Relaxed structures: P42/mnm TiO2(100) on P21212 As2SO6(001)

4 cells of TiO2(100) on 1 of As2SO6(001), with [010] along [100]; the film is strained by +0.6% and −3.0% in the plane and +1.3% along its normal. The learned potential PET-MAD placed the film on the substrate, for up to three pairs of terminations. DFT then relaxed up to 6 Å on each side of the interface, with the rest of the substrate held and the rest of the film rigid, and the same atoms of each slab alone.

The interface (16 As, 112 O, 8 S and 32 Ti atoms), relaxed in r2SCAN+rVV10:
168
Lattice="4.6138 0 0 0 11.4766 0 0 0 50.4" pbc="T T F"
O 2.846 4.641 6.66
O 1.692 6.801 6.653
As 3.345 2.289 7.447
S 2.292 5.737 7.41
As 1.267 9.22 7.446
O 0.397 2.791 7.711
O 4.209 8.739 7.708
O 3.558 0.543 8.268
O 3.41 6.267 8.321
O 1.085 10.937 8.298
O 1.244 5.235 8.416
O 1.915 8.481 8.934
O 2.7 2.986 8.957
S 0.002 0.009 9.227
As 1.04 3.545 9.223
As 3.581 7.932 9.198
O 0.572 1.081 10.018
O 4.017 10.431 10.012
O 2.887 4.669 11.326
O 1.727 6.805 11.322
S 2.307 5.738 12.103
As 3.384 2.21 12.169
As 1.23 9.267 12.169
O 0.434 2.746 12.448
O 4.18 8.73 12.448
O 1.231 5.212 13.041
O 3.383 6.265 13.041
O 3.538 0.527 13.069
O 1.076 10.95 13.069
O 2.741 2.992 13.661
O 1.873 8.485 13.661
As 1.077 3.529 13.94
As 3.537 7.948 13.94
S 0 0 14.007
O 0.577 1.068 14.786
O 4.036 10.409 14.786
O 2.884 4.671 15.988
O 1.729 6.806 15.988
As 3.384 2.21 16.834
S 2.307 5.738 16.768
As 1.23 9.267 16.834
O 0.434 2.746 17.113
O 4.18 8.73 17.113
O 3.538 0.527 17.734
O 1.231 5.212 17.706
O 3.383 6.265 17.706
O 1.076 10.95 17.734
O 2.741 2.992 18.326
O 1.873 8.485 18.326
As 1.077 3.529 18.605
As 3.537 7.948 18.605
S 0 0 18.671
O 0.587 1.068 19.456
O 4.031 10.409 19.455
O 1.701 6.76 20.622
O 2.892 4.616 20.655
S 2.347 5.73 21.401
As 3.396 2.117 21.546
As 1.301 9.457 21.667
O 0.414 2.718 21.822
O 4.26 8.9 21.882
O 3.51 6.329 22.214
O 3.625 0.385 22.479
O 1.379 5.224 22.464
O 1.219 11.038 22.835
O 2.71 2.901 22.989
O 1.949 8.434 22.97
As 3.61 7.911 23.247
As 1.091 3.506 23.31
S 0.001 0.064 23.586
O 0.284 1.272 24.327
O 4.146 10.427 24.417
O 2.67 6.078 25.538
O 2.546 3.24 25.602
O 2.362 0.385 25.681
O 2.393 8.884 25.654
Ti 3.109 10.382 26.412
Ti 3.11 1.773 26.568
Ti 3.106 4.653 26.629
Ti 3.094 7.511 26.644
O 4.293 0.335 27.279
O 4.307 3.233 27.339
O 4.294 8.935 27.283
O 4.284 6.075 27.398
O 1.907 10.373 27.94
O 1.911 1.796 27.982
O 1.878 4.661 27.985
O 1.883 7.49 28.004
Ti 0.862 0.325 28.755
Ti 0.84 3.195 28.833
Ti 0.852 8.977 28.782
Ti 0.821 6.084 28.877
O 4.591 1.76 29.7
O 4.59 4.632 29.747
O 4.583 7.537 29.727
O 4.596 10.388 29.688
O 2.289 0.339 30.253
O 2.284 3.211 30.261
O 2.281 6.077 30.268
O 2.284 8.95 30.255
Ti 3.168 1.772 31.162
Ti 3.168 4.641 31.162
Ti 3.168 7.51 31.162
Ti 3.168 10.379 31.162
O 4.068 0.341 32.081
O 4.068 3.21 32.081
O 4.068 6.079 32.081
O 4.068 8.948 32.081
O 1.758 1.779 32.565
O 1.758 4.648 32.565
O 1.758 7.517 32.565
O 1.758 10.386 32.565
Ti 0.861 0.339 33.484
Ti 0.861 3.208 33.484
Ti 0.861 6.077 33.484
Ti 0.861 8.946 33.484
O 4.579 1.771 34.406
O 4.579 4.64 34.406
O 4.579 7.509 34.406
O 4.579 10.378 34.406
O 2.274 0.334 34.887
O 2.274 3.203 34.887
O 2.274 6.072 34.887
O 2.274 8.941 34.887
Ti 3.168 1.772 35.807
Ti 3.168 4.641 35.807
Ti 3.168 7.51 35.807
Ti 3.168 10.379 35.807
O 4.068 0.341 36.727
O 4.068 3.21 36.727
O 4.068 6.079 36.727
O 4.068 8.948 36.727
O 1.758 1.779 37.21
O 1.758 4.648 37.21
O 1.758 7.517 37.21
O 1.758 10.386 37.21
Ti 0.861 0.339 38.129
Ti 0.861 3.208 38.129
Ti 0.861 6.077 38.129
Ti 0.861 8.946 38.129
O 0.001 1.777 39.048
O 0.001 4.646 39.048
O 0.001 7.515 39.048
O 0.001 10.384 39.048
O 2.304 0.342 39.563
O 2.304 3.211 39.563
O 2.304 6.08 39.563
O 2.304 8.95 39.563
Ti 3.14 1.777 40.478
Ti 3.14 4.646 40.478
Ti 3.14 7.515 40.478
Ti 3.14 10.384 40.478
O 4.187 0.341 41.344
O 4.187 3.21 41.344
O 4.187 6.08 41.344
O 4.187 8.949 41.344
O 1.988 1.778 41.946
O 1.988 4.647 41.946
O 1.988 7.516 41.946
O 1.988 10.385 41.946
Ti 0.789 0.338 42.723
Ti 0.789 3.207 42.723
Ti 0.789 6.076 42.723
Ti 0.789 8.945 42.723
O 0.29 1.775 43.736
O 0.29 4.644 43.736
O 0.29 7.513 43.736
O 0.29 10.383 43.736

The strained slab of P42/mnm TiO2(100) alone (64 O and 32 Ti atoms), relaxed in r2SCAN+rVV10:
96
Lattice="4.6138 0 0 0 11.4766 0 0 0 32" pbc="T T F"
O 2.602 0.334 6.909
O 2.602 3.203 6.909
O 2.601 6.073 6.91
O 2.602 8.942 6.909
Ti 3.106 1.768 7.918
Ti 3.106 4.638 7.918
Ti 3.106 7.507 7.918
Ti 3.106 10.376 7.918
O 4.3 0.335 8.699
O 4.3 3.204 8.699
O 4.3 6.073 8.699
O 4.3 8.942 8.699
O 1.892 1.769 9.308
O 1.892 4.639 9.308
O 1.892 7.507 9.308
O 1.892 10.377 9.308
Ti 0.845 0.335 10.169
Ti 0.848 3.204 10.166
Ti 0.845 6.073 10.169
Ti 0.848 8.942 10.166
O 4.608 1.77 11.079
O 4.608 4.638 11.079
O 4.608 7.508 11.079
O 4.608 10.376 11.079
O 2.303 0.335 11.605
O 2.303 3.204 11.605
O 2.303 6.073 11.605
O 2.303 8.942 11.605
Ti 3.177 1.766 12.516
Ti 3.177 4.635 12.516
Ti 3.177 7.505 12.516
Ti 3.177 10.374 12.516
O 4.076 0.335 13.435
O 4.076 3.204 13.435
O 4.076 6.073 13.435
O 4.076 8.943 13.435
O 1.767 1.773 13.919
O 1.767 4.642 13.919
O 1.767 7.511 13.919
O 1.767 10.381 13.919
Ti 0.87 0.333 14.838
Ti 0.87 3.202 14.838
Ti 0.87 6.072 14.838
Ti 0.87 8.941 14.838
O 4.587 1.765 15.759
O 4.587 4.635 15.759
O 4.587 7.504 15.759
O 4.587 10.373 15.759
O 2.282 0.328 16.241
O 2.282 3.197 16.241
O 2.282 6.067 16.241
O 2.282 8.936 16.241
Ti 3.177 1.766 17.161
Ti 3.177 4.635 17.161
Ti 3.177 7.505 17.161
Ti 3.177 10.374 17.161
O 4.076 0.335 18.081
O 4.076 3.204 18.081
O 4.076 6.073 18.081
O 4.076 8.943 18.081
O 1.767 1.773 18.564
O 1.767 4.642 18.564
O 1.767 7.511 18.564
O 1.767 10.381 18.564
Ti 0.87 0.333 19.483
Ti 0.87 3.202 19.483
Ti 0.87 6.072 19.483
Ti 0.87 8.941 19.483
O 0.01 1.771 20.402
O 0.01 4.64 20.402
O 0.01 7.509 20.402
O 0.01 10.379 20.402
O 2.313 0.337 20.917
O 2.313 3.206 20.917
O 2.313 6.075 20.917
O 2.313 8.944 20.917
Ti 3.149 1.771 21.832
Ti 3.149 4.641 21.832
Ti 3.149 7.51 21.832
Ti 3.149 10.379 21.832
O 4.196 0.336 22.698
O 4.196 3.205 22.698
O 4.196 6.074 22.698
O 4.196 8.943 22.698
O 1.997 1.772 23.3
O 1.997 4.641 23.3
O 1.997 7.51 23.3
O 1.997 10.38 23.3
Ti 0.798 0.332 24.077
Ti 0.798 3.201 24.077
Ti 0.798 6.071 24.077
Ti 0.798 8.94 24.077
O 0.298 1.77 25.09
O 0.298 4.639 25.09
O 0.298 7.508 25.09
O 0.298 10.377 25.09
